Relaxed structures from a DFT study of Cr on Mo's site at the 1/2⟨111⟩ screw dislocation in Mo (Im-3m)

They can include metastable forms and reference structures, such as a clean host or a free molecule. Learned potentials proposed many of the starting structures, and made any amorphous part.

The defect in the dipole's cell (CrMo692), relaxed in PBEsol with the first 510 atoms held:
693
Lattice="26.8772 -24.396 1.3538 26.8772 24.396 -1.3538 0 0 8.1315" pbc="T T T"
Mo 27.551 21.079 -1.038
Mo 37.763 12.198 -0.619
Mo 14.741 12.197 -0.55
Mo 18.612 9.994 -0.378
Mo 18.611 14.401 -0.379
Mo 33.944 14.419 -0.445
Mo 18.619 5.584 -0.28
Mo 22.465 7.778 -0.258
Mo 30.125 7.75 -0.296
Mo 26.304 9.98 -0.275
Mo 22.466 12.197 -0.3
Mo 30.128 12.197 -0.337
Mo 26.304 14.414 -0.275
Mo 22.464 16.616 -0.258
Mo 30.125 16.645 -0.294
Mo 26.291 5.543 -0.197
Mo 26.291 18.851 -0.195
Mo 30.104 21.093 -0.162
Mo 18.591 1.157 -0.052
Mo 9.552 3.385 -0.087
Mo 22.445 3.35 -0.132
Mo 26.25 1.105 -0.048
Mo 26.25 23.29 -0.046
Mo 9.573 7.785 0.066
Mo 18.54 -3.298 0.217
Mo 14.756 -1.093 0.219
Mo 13.46 5.582 0.335
Mo 13.452 9.99 0.295
Mo 36.489 14.414 0.348
Mo 4.481 -1.073 0.375
Mo 50.574 -1.123 0.409
Mo 14.707 -5.544 0.492
Mo 8.275 1.167 0.533
Mo 17.328 7.789 0.514
Mo 17.321 12.197 0.467
Mo 32.672 12.197 0.495
Mo 32.671 16.646 0.538
Mo 37.745 -9.991 0.606
Mo 4.43 3.369 0.609
Mo 21.183 9.991 0.593
Mo 28.854 9.975 0.601
Mo 25.027 12.197 0.622
Mo 21.183 14.403 0.593
Mo 28.854 14.42 0.602
Mo 10.887 -7.77 0.749
Mo 13.476 1.164 0.683
Mo 17.332 3.379 0.684
Mo 28.844 5.531 0.683
Mo 21.181 5.573 0.682
Mo 25.023 7.767 0.661
Mo 25.022 16.627 0.661
Mo 21.18 18.821 0.681
Mo 28.843 18.864 0.685
Mo 10.882 -3.336 0.824
Mo 24.998 3.333 0.777
Mo 8.274 5.585 0.841
Mo 24.997 21.062 0.779
Mo 24.946 -1.106 0.948
Mo 21.143 1.14 0.86
Mo 7.066 -5.528 0.996
Mo 28.752 -3.35 1.032
Mo 17.288 -1.068 1.019
Mo 24.905 -18.852 1.096
Mo 24.905 -5.544 1.097
Mo 21.092 -3.304 1.065
Mo 12.16 3.405 1.129
Mo 12.16 7.783 1.13
Mo 32.578 -18.811 1.182
Mo 21.071 -16.646 1.194
Mo 28.732 -16.617 1.158
Mo 24.893 -14.415 1.175
Mo 21.069 -12.198 1.237
Mo 28.731 -12.198 1.2
Mo 24.893 -9.98 1.175
Mo 21.071 -7.75 1.196
Mo 28.732 -7.779 1.159
Mo 49.321 -3.351 1.222
Mo 7.031 -1.067 1.238
Mo 32.585 -14.402 1.279
Mo 17.252 -9.977 1.346
Mo 32.585 -9.994 1.279
Mo 17.254 -5.528 1.26
Mo 16.033 9.992 1.327
Mo 35.216 12.198 1.302
Mo 16.033 14.403 1.326
Mo 35.217 16.638 1.335
Mo 36.455 -12.198 1.45
Mo 13.438 -3.337 1.432
Mo 3.176 1.141 1.397
Mo 16.046 5.584 1.418
Mo 31.4 9.973 1.448
Mo 31.4 14.422 1.449
Mo 13.434 -12.198 1.52
Mo 13.433 -7.771 1.506
Mo 19.9 7.787 1.502
Mo 23.747 9.985 1.53
Mo 19.897 12.197 1.456
Mo 27.58 12.197 1.513
Mo 23.747 14.409 1.53
Mo 19.899 16.607 1.502
Mo 31.394 18.871 1.538
Mo 40.328 -9.991 1.648
Mo 10.846 1.166 1.581
Mo 6.988 3.379 1.576
Mo 19.891 3.368 1.649
Mo 23.737 5.558 1.61
Mo 27.576 7.757 1.552
Mo 27.576 16.637 1.553
Mo 23.736 18.836 1.611
Mo 16.045 1.166 1.726
Mo 27.551 3.316 1.671
Mo 27.551 21.079 1.672
Mo 27.5 -23.273 1.845
Mo 9.613 -5.544 1.763
Mo 27.5 -1.123 1.845
Mo 23.697 1.122 1.766
Mo 23.645 -21.079 1.938
Mo 23.645 -3.317 1.94
Mo 19.838 -1.074 1.882
Mo 10.861 5.582 1.923
Mo 27.46 -18.837 2
Mo 27.46 -5.559 2.001
Mo 5.78 -3.297 2.04
Mo 9.564 -1.092 2.039
Mo 23.621 -16.638 2.058
Mo 31.297 -16.608 2.109
Mo 27.449 -14.409 2.081
Mo 23.616 -12.198 2.098
Mo 27.449 -9.986 2.081
Mo 23.62 -7.758 2.059
Mo 31.297 -7.788 2.109
Mo 19.802 -5.525 2.075
Mo 15.989 -3.308 2.129
Mo 37.763 12.198 2.091
Mo 19.796 -14.423 2.162
Mo 31.3 -12.198 2.155
Mo 19.796 -9.974 2.163
Mo 1.927 -1.089 2.201
Mo 14.747 7.785 2.193
Mo 14.741 12.197 2.161
Mo 35.164 -14.403 2.285
Mo 15.981 -12.198 2.309
Mo 35.163 -9.993 2.284
Mo 15.98 -7.759 2.277
Mo 51.823 1.105 2.303
Mo 5.729 1.157 2.31
Mo 14.768 3.384 2.347
Mo 18.612 9.994 2.332
Mo 18.611 14.401 2.332
Mo 33.944 14.419 2.266
Mo 18.619 5.584 2.431
Mo 30.125 7.75 2.415
Mo 26.304 9.98 2.436
Mo 22.466 12.197 2.411
Mo 30.128 12.197 2.373
Mo 26.304 14.414 2.436
Mo 30.125 16.645 2.417
Mo 39.037 -12.198 2.483
Mo 12.16 -9.986 2.483
Mo 12.16 -5.555 2.483
Mo 12.159 -1.109 2.486
Mo 26.291 5.543 2.514
Mo 22.465 7.778 2.452
Mo 22.464 16.616 2.452
Mo 26.291 18.851 2.515
Mo 30.104 21.093 2.549
Mo 9.552 3.385 2.624
Mo 22.445 3.35 2.579
Mo 26.25 1.105 2.663
Mo 18.591 1.157 2.659
Mo 26.25 23.29 2.665
Mo 26.199 -21.062 2.832
Mo 8.331 -3.307 2.838
Mo 26.198 -3.333 2.834
Mo 22.392 -1.089 2.766
Mo 9.573 7.785 2.777
Mo 22.353 -18.865 2.926
Mo 30.016 -18.822 2.929
Mo 26.174 -16.628 2.949
Mo 26.174 -7.768 2.95
Mo 30.016 -5.574 2.929
Mo 22.352 -5.531 2.928
Mo 18.54 -3.298 2.928
Mo 14.756 -1.093 2.93
Mo 22.342 -14.42 3.009
Mo 30.013 -14.404 3.018
Mo 26.17 -12.198 2.989
Mo 22.342 -9.975 3.01
Mo 30.013 -9.992 3.018
Mo 13.46 5.582 3.046
Mo 13.452 9.99 3.005
Mo 33.869 -16.606 3.099
Mo 18.525 -12.198 3.116
Mo 33.875 -12.198 3.144
Mo 18.525 -7.75 3.074
Mo 4.481 -1.073 3.086
Mo 50.574 -1.123 3.12
Mo 36.489 14.414 3.059
Mo 14.707 -5.544 3.203
Mo 8.275 1.167 3.243
Mo 17.328 7.789 3.224
Mo 17.321 12.197 3.178
Mo 32.672 12.197 3.205
Mo 32.671 16.646 3.249
Mo 37.745 -14.406 3.317
Mo 14.708 -9.982 3.263
Mo 37.745 -9.991 3.316
Mo 4.43 3.369 3.32
Mo 21.183 9.991 3.303
Mo 28.854 9.975 3.312
Mo 25.027 12.197 3.332
Mo 21.183 14.403 3.303
Mo 28.854 14.42 3.313
Mo 13.476 1.164 3.394
Mo 17.332 3.379 3.394
Mo 28.844 5.531 3.393
Mo 21.181 5.573 3.393
Mo 25.023 7.767 3.371
Mo 25.022 16.627 3.372
Mo 21.18 18.821 3.392
Mo 28.844 18.864 3.396
Mo 10.887 -7.77 3.459
Mo 10.882 -3.336 3.535
Mo 24.998 3.333 3.488
Mo 24.997 21.062 3.489
Mo 21.143 1.14 3.571
Mo 8.274 5.585 3.552
Mo 28.753 -21.045 3.743
Mo 7.066 -5.528 3.707
Mo 28.752 -3.35 3.743
Mo 17.288 -1.068 3.73
Mo 24.946 -1.106 3.658
Mo 24.905 -18.852 3.806
Mo 24.905 -5.544 3.808
Mo 21.092 -3.304 3.775
Mo 12.16 3.405 3.839
Mo 12.16 7.783 3.84
Mo 32.578 -18.811 3.893
Mo 21.071 -16.646 3.905
Mo 28.732 -16.617 3.869
Mo 24.893 -14.415 3.885
Mo 21.069 -12.198 3.948
Mo 28.731 -12.198 3.911
Mo 24.893 -9.98 3.886
Mo 21.071 -7.75 3.906
Mo 28.732 -7.779 3.869
Mo 49.321 -3.351 3.932
Mo 7.031 -1.067 3.949
Mo 32.585 -14.402 3.989
Mo 32.585 -9.994 3.989
Mo 17.254 -5.528 3.97
Mo 16.033 9.992 4.037
Mo 35.216 12.198 4.013
Mo 16.033 14.403 4.036
Mo 35.217 16.638 4.045
Mo 17.253 -9.977 4.056
Mo 13.438 -3.337 4.143
Mo 3.176 1.141 4.108
Mo 16.046 5.584 4.129
Mo 13.434 -12.198 4.23
Mo 36.455 -12.198 4.161
Mo 13.433 -7.771 4.217
Mo 19.9 7.787 4.213
Mo 23.747 9.985 4.24
Mo 31.4 9.973 4.158
Mo 19.897 12.197 4.166
Mo 27.58 12.197 4.223
Mo 23.747 14.409 4.24
Mo 31.4 14.422 4.159
Mo 19.899 16.607 4.212
Mo 31.394 18.871 4.248
Mo 10.846 1.166 4.292
Mo 6.988 3.379 4.286
Mo 23.737 5.558 4.321
Mo 27.576 7.757 4.262
Mo 27.576 16.637 4.264
Mo 23.736 18.836 4.321
Mo 40.328 -9.991 4.359
Mo 16.045 1.166 4.437
Mo 27.551 3.316 4.381
Mo 19.891 3.368 4.359
Mo 27.551 21.079 4.383
Mo 9.613 -5.544 4.473
Mo 23.697 1.122 4.476
Mo 27.5 -23.273 4.556
Mo 23.645 -21.079 4.649
Mo 19.838 -1.074 4.593
Mo 27.5 -1.123 4.556
Mo 10.861 5.582 4.634
Mo 27.46 -18.837 4.71
Mo 27.46 -5.559 4.711
Mo 23.645 -3.317 4.651
Mo 9.564 -1.092 4.749
Mo 23.621 -16.638 4.768
Mo 31.297 -16.608 4.82
Mo 27.449 -14.409 4.792
Mo 23.616 -12.198 4.809
Mo 27.449 -9.986 4.792
Mo 23.62 -7.758 4.77
Mo 31.297 -7.788 4.819
Mo 19.802 -5.525 4.785
Mo 5.78 -3.298 4.751
Mo 15.989 -3.308 4.839
Mo 37.763 12.198 4.802
Mo 19.796 -14.423 4.873
Mo 31.3 -12.198 4.865
Mo 19.796 -9.974 4.874
Mo 1.927 -1.089 4.911
Mo 14.747 7.785 4.903
Mo 14.741 12.197 4.871
Mo 35.164 -14.403 4.996
Mo 15.981 -12.198 5.019
Mo 35.163 -9.993 4.995
Mo 15.98 -7.759 4.987
Mo 51.823 1.105 5.013
Mo 5.729 1.157 5.021
Mo 18.612 9.994 5.043
Mo 18.611 14.401 5.042
Mo 33.944 14.419 4.976
Mo 14.768 3.384 5.058
Mo 18.619 5.584 5.141
Mo 30.125 7.75 5.125
Mo 26.304 9.98 5.146
Mo 22.466 12.197 5.121
Mo 30.128 12.197 5.084
Mo 26.304 14.414 5.146
Mo 30.125 16.645 5.127
Mo 39.037 -12.198 5.193
Mo 12.16 -9.986 5.193
Mo 12.16 -5.555 5.193
Mo 12.159 -1.109 5.196
Mo 26.291 5.543 5.224
Mo 22.465 7.778 5.163
Mo 22.464 16.616 5.163
Mo 26.291 18.851 5.226
Mo 9.552 3.385 5.334
Mo 22.445 3.35 5.289
Mo 30.104 21.093 5.259
Mo 26.25 1.105 5.373
Mo 18.591 1.157 5.369
Mo 26.25 23.29 5.375
Mo 26.199 -21.062 5.543
Mo 8.331 -3.307 5.549
Mo 26.198 -3.333 5.544
Mo 22.392 -1.089 5.476
Mo 9.573 7.785 5.487
Mo 22.353 -18.865 5.636
Mo 30.016 -18.822 5.64
Mo 30.016 -5.574 5.639
Mo 22.352 -5.531 5.639
Mo 18.54 -3.298 5.638
Mo 14.756 -1.093 5.64
Mo 26.174 -16.628 5.66
Mo 22.342 -14.42 5.719
Mo 30.013 -14.404 5.729
Mo 26.17 -12.198 5.7
Mo 22.342 -9.975 5.72
Mo 30.013 -9.992 5.729
Mo 26.174 -7.768 5.661
Mo 13.452 9.99 5.716
Mo 33.869 -16.606 5.809
Mo 18.525 -12.198 5.827
Mo 18.525 -7.75 5.785
Mo 4.481 -1.073 5.796
Mo 50.574 -1.123 5.83
Mo 13.46 5.582 5.756
Mo 36.489 14.414 5.769
Mo 33.875 -12.198 5.854
Mo 14.707 -5.544 5.913
Mo 17.328 7.789 5.935
Mo 17.321 12.197 5.888
Mo 32.672 12.197 5.916
Mo 37.745 -14.406 6.027
Mo 14.708 -9.982 5.973
Mo 37.745 -9.991 6.027
Mo 8.275 1.167 5.954
Mo 4.43 3.369 6.03
Mo 21.183 9.991 6.014
Mo 28.854 9.975 6.022
Mo 25.027 12.197 6.043
Mo 21.183 14.403 6.014
Mo 28.854 14.42 6.024
Mo 32.671 16.646 5.96
Mo 13.476 1.164 6.105
Mo 17.332 3.379 6.105
Mo 28.844 5.531 6.104
Mo 21.181 5.573 6.103
Mo 25.023 7.767 6.082
Mo 25.022 16.627 6.083
Mo 21.18 18.821 6.103
Mo 28.844 18.864 6.107
Mo 10.887 -7.77 6.17
Mo 10.882 -3.336 6.245
Mo 24.998 3.333 6.198
Mo 24.997 21.062 6.2
Mo 21.143 1.14 6.281
Mo 8.274 5.585 6.262
Mo 7.066 -5.528 6.417
Mo 17.288 -1.068 6.44
Mo 24.946 -1.106 6.369
Mo 28.753 -21.045 6.454
Mo 24.905 -18.852 6.517
Mo 24.905 -5.544 6.518
Mo 28.752 -3.35 6.453
Mo 21.092 -3.304 6.486
Mo 32.578 -18.811 6.603
Mo 21.071 -16.646 6.615
Mo 28.732 -16.617 6.579
Mo 24.893 -14.415 6.596
Mo 28.731 -12.198 6.621
Mo 24.893 -9.98 6.596
Mo 21.071 -7.75 6.617
Mo 28.732 -7.779 6.58
Mo 49.321 -3.351 6.643
Mo 12.16 3.405 6.55
Mo 12.16 7.783 6.551
Mo 32.585 -14.402 6.7
Mo 21.069 -12.198 6.658
Mo 32.585 -9.994 6.7
Mo 17.254 -5.528 6.681
Mo 7.031 -1.067 6.659
Mo 16.033 9.992 6.748
Mo 35.216 12.198 6.724
Mo 16.033 14.403 6.747
Mo 17.253 -9.977 6.767
Mo 3.176 1.141 6.819
Mo 16.046 5.584 6.839
Mo 35.217 16.638 6.756
Mo 13.434 -12.198 6.941
Mo 36.455 -12.198 6.871
Mo 13.433 -7.771 6.927
Mo 13.438 -3.337 6.854
Mo 19.9 7.787 6.924
Mo 31.4 9.973 6.869
Mo 19.897 12.197 6.877
Mo 27.58 12.197 6.934
Mo 31.4 14.422 6.87
Mo 19.899 16.607 6.923
Mo 10.846 1.166 7.003
Mo 6.988 3.379 6.997
Mo 23.737 5.558 7.032
Mo 27.576 7.757 6.973
Mo 23.747 9.985 6.951
Mo 23.747 14.409 6.951
Mo 27.576 16.637 6.974
Mo 23.736 18.836 7.032
Mo 31.394 18.871 6.959
Mo 40.328 -9.991 7.069
Mo 16.045 1.166 7.148
Mo 27.551 3.316 7.092
Mo 19.891 3.368 7.07
Mo 9.613 -5.544 7.184
Mo 23.697 1.122 7.187
Mo 27.5 -23.273 7.266
Mo 19.838 -1.074 7.304
Mo 27.5 -1.123 7.266
Mo 10.861 5.582 7.345
Mo 23.645 -21.079 7.359
Mo 27.46 -18.837 7.421
Mo 27.46 -5.559 7.421
Mo 23.645 -3.317 7.361
Mo 23.621 -16.638 7.479
Mo 31.297 -16.608 7.53
Mo 27.449 -14.409 7.502
Mo 23.616 -12.198 7.519
Mo 27.449 -9.986 7.502
Mo 23.62 -7.758 7.48
Mo 31.297 -7.788 7.529
Mo 19.802 -5.525 7.496
Mo 5.78 -3.297 7.462
Mo 15.989 -3.308 7.55
Mo 9.564 -1.092 7.46
Mo 19.796 -14.423 7.583
Mo 31.3 -12.198 7.575
Mo 19.796 -9.974 7.584
Mo 1.927 -1.089 7.622
Mo 14.747 7.785 7.614
Mo 35.164 -14.403 7.705
Mo 15.981 -12.198 7.729
Mo 35.163 -9.993 7.705
Mo 15.98 -7.759 7.698
Mo 51.823 1.105 7.724
Mo 5.729 1.157 7.732
Mo 14.768 3.384 7.769
Mo 39.037 -12.198 7.903
Mo 12.16 -9.986 7.904
Mo 12.16 -5.555 7.904
Mo 12.159 -1.109 7.907
Mo 22.392 -1.089 8.187
Mo 26.199 -21.062 8.253
Mo 22.353 -18.865 8.346
Mo 30.016 -5.574 8.349
Mo 22.352 -5.531 8.349
Mo 8.33 -3.307 8.26
Mo 26.198 -3.333 8.254
Mo 30.016 -18.822 8.35
Mo 26.174 -16.628 8.37
Mo 22.342 -14.42 8.429
Mo 30.013 -14.404 8.439
Mo 26.17 -12.198 8.41
Mo 22.342 -9.975 8.43
Mo 30.013 -9.992 8.439
Mo 26.174 -7.768 8.371
Mo 33.869 -16.606 8.519
Mo 18.525 -12.198 8.537
Mo 18.525 -7.75 8.495
Mo 33.875 -12.198 8.564
Mo 37.745 -14.406 8.737
Mo 14.708 -9.982 8.684
Mo 28.753 -21.045 9.164
Mo 33.945 9.975 -0.444
Mo 30.107 3.303 -0.163
Mo 44.127 5.523 -0.098
Mo 40.297 3.312 0.083
Mo 33.869 -3.376 0.22
Mo 37.748 -1.127 0.227
Mo 40.309 7.766 0.15
Mo 46.765 -3.368 0.29
Mo 36.49 9.98 0.349
Mo 42.915 -1.163 0.365
Mo 36.494 5.536 0.412
Mo 46.711 1.072 0.523
Mo 32.673 7.748 0.538
Mo 37.739 -5.576 0.567
Mo 36.499 1.09 0.698
Mo 32.662 3.295 0.686
Mo 46.678 5.523 0.717
Mo 41.623 -7.784 0.833
Mo 28.806 1.088 0.846
Mo 42.857 3.3 0.767
Mo 42.855 7.754 0.92
Mo 41.638 -3.376 0.985
Mo 32.611 -1.156 0.955
Mo 45.493 -5.584 1.071
Cr 39.037 1.137 1.124
Mo 39.037 5.55 1.128
Mo 39.037 9.983 1.128
Mo 32.58 -5.583 1.181
Mo 17.252 -14.421 1.344
Mo 36.436 -3.375 1.266
Mo 45.463 -1.156 1.298
Mo 35.219 7.755 1.336
Mo 36.451 -7.783 1.419
Mo 49.268 1.088 1.409
Mo 35.217 3.301 1.487
Mo 31.396 5.523 1.537
Mo 41.574 1.089 1.555
Mo 45.412 3.294 1.567
Mo 40.335 -5.577 1.686
Mo 31.362 1.073 1.73
Mo 41.579 5.536 1.844
Mo 44.203 -7.789 1.865
Mo 35.159 -1.162 1.887
Mo 41.584 9.979 1.908
Mo 31.308 -3.368 1.963
Mo 44.205 -3.377 2.032
Mo 40.324 -1.129 2.02
Mo 37.765 7.766 2.106
Mo 35.153 -5.582 2.195
Mo 48.018 -1.141 2.213
Mo 37.777 3.313 2.17
Mo 33.945 9.975 2.266
Mo 44.151 1.066 2.365
Mo 47.967 3.302 2.417
Mo 33.947 5.524 2.354
Mo 39.037 -7.781 2.481
Mo 39.037 -3.394 2.484
Mo 30.106 3.303 2.547
Mo 33.915 1.067 2.595
Mo 44.127 5.524 2.612
Mo 42.92 -5.582 2.767
Mo 30.055 -1.141 2.752
Mo 40.309 3.322 2.776
Mo 33.867 -3.377 2.929
Mo 37.718 -1.146 2.922
Mo 40.309 7.765 2.861
Mo 46.765 -3.369 3
Mo 18.524 -16.649 3.071
Mo 33.87 -7.789 3.098
Mo 42.909 -1.162 3.067
Mo 36.493 5.538 3.122
Mo 36.49 9.98 3.06
Mo 46.711 1.072 3.232
Mo 32.673 7.748 3.249
Mo 37.738 -5.578 3.276
Mo 36.438 1.092 3.411
Mo 32.659 3.296 3.397
Mo 46.678 5.523 3.428
Mo 41.623 -7.784 3.543
Mo 42.861 3.301 3.475
Mo 28.806 1.088 3.556
Mo 42.855 7.755 3.631
Mo 41.638 -3.376 3.689
Mo 32.609 -1.157 3.665
Mo 45.493 -5.583 3.781
Mo 39.053 1.105 3.775
Mo 39.035 5.545 3.837
Mo 39.037 9.984 3.839
Mo 32.58 -5.583 3.892
Mo 36.432 -3.38 3.978
Mo 45.463 -1.157 4.007
Mo 35.219 7.754 4.046
Mo 17.252 -14.421 4.054
Mo 36.45 -7.784 4.13
Mo 49.268 1.088 4.12
Mo 35.211 3.305 4.198
Mo 31.396 5.523 4.248
Mo 41.63 1.085 4.269
Mo 45.413 3.295 4.277
Mo 40.335 -5.58 4.397
Mo 31.362 1.073 4.441
Mo 44.203 -7.789 4.575
Mo 35.155 -1.168 4.601
Mo 41.579 5.536 4.555
Mo 41.584 9.979 4.619
Mo 31.309 -3.368 4.674
Mo 44.204 -3.377 4.741
Mo 40.345 -1.158 4.745
Mo 37.765 7.765 4.817
Mo 35.153 -5.582 4.906
Mo 48.019 -1.141 4.923
Mo 37.764 3.322 4.892
Mo 33.945 9.975 4.977
Mo 44.163 1.065 5.075
Mo 47.967 3.302 5.128
Mo 33.946 5.524 5.065
Mo 39.037 -7.782 5.192
Mo 39.037 -3.403 5.193
Mo 33.911 1.065 5.31
Mo 30.106 3.303 5.258
Mo 44.128 5.524 5.322
Mo 42.92 -5.583 5.477
Mo 30.056 -1.14 5.463
Mo 40.31 3.321 5.493
Mo 33.87 -3.377 5.642
Mo 37.728 -1.155 5.633
Mo 40.309 7.764 5.571
Mo 46.765 -3.368 5.71
Mo 18.524 -16.648 5.782
Mo 33.87 -7.789 5.808
Mo 42.919 -1.169 5.783
Mo 36.494 5.536 5.832
Mo 36.49 9.979 5.77
Mo 46.712 1.072 5.944
Mo 37.738 -5.58 5.987
Mo 32.673 7.748 5.959
Mo 36.444 1.087 6.116
Mo 32.66 3.296 6.108
Mo 46.678 5.523 6.138
Mo 42.863 3.305 6.188
Mo 41.623 -7.784 6.254
Mo 28.806 1.088 6.267
Mo 42.855 7.754 6.341
Mo 41.642 -3.381 6.404
Mo 32.611 -1.157 6.377
Mo 45.494 -5.584 6.492
Mo 39.037 9.984 6.549
Mo 32.58 -5.583 6.603
Mo 39.023 1.105 6.604
Mo 39.038 5.544 6.55
Mo 36.436 -3.376 6.693
Mo 45.465 -1.157 6.719
Mo 17.252 -14.421 6.765
Mo 36.451 -7.783 6.841
Mo 49.268 1.088 6.83
Mo 35.219 7.755 6.757
Mo 35.213 3.302 6.911
Mo 41.636 1.091 6.974
Mo 45.414 3.295 6.989
Mo 31.396 5.524 6.958
Mo 40.335 -5.578 7.108
Mo 31.363 1.073 7.153
Mo 44.203 -7.789 7.286
Mo 35.165 -1.161 7.317
Mo 41.581 5.537 7.266
Mo 41.585 9.979 7.329
Mo 31.308 -3.368 7.385
Mo 44.206 -3.377 7.455
Mo 40.354 -1.148 7.457
Mo 37.765 7.766 7.526
Mo 35.154 -5.581 7.616
Mo 48.019 -1.142 7.634
Mo 37.765 3.323 7.609
Mo 44.159 1.066 7.79
Mo 47.968 3.302 7.839
Mo 33.946 5.525 7.775
Mo 39.037 -7.781 7.902
Mo 39.037 -3.394 7.901
Mo 33.922 1.067 8.02
Mo 42.92 -5.583 8.188
Mo 30.056 -1.141 8.173
Mo 18.524 -16.648 8.492
Mo 33.87 -7.788 8.519
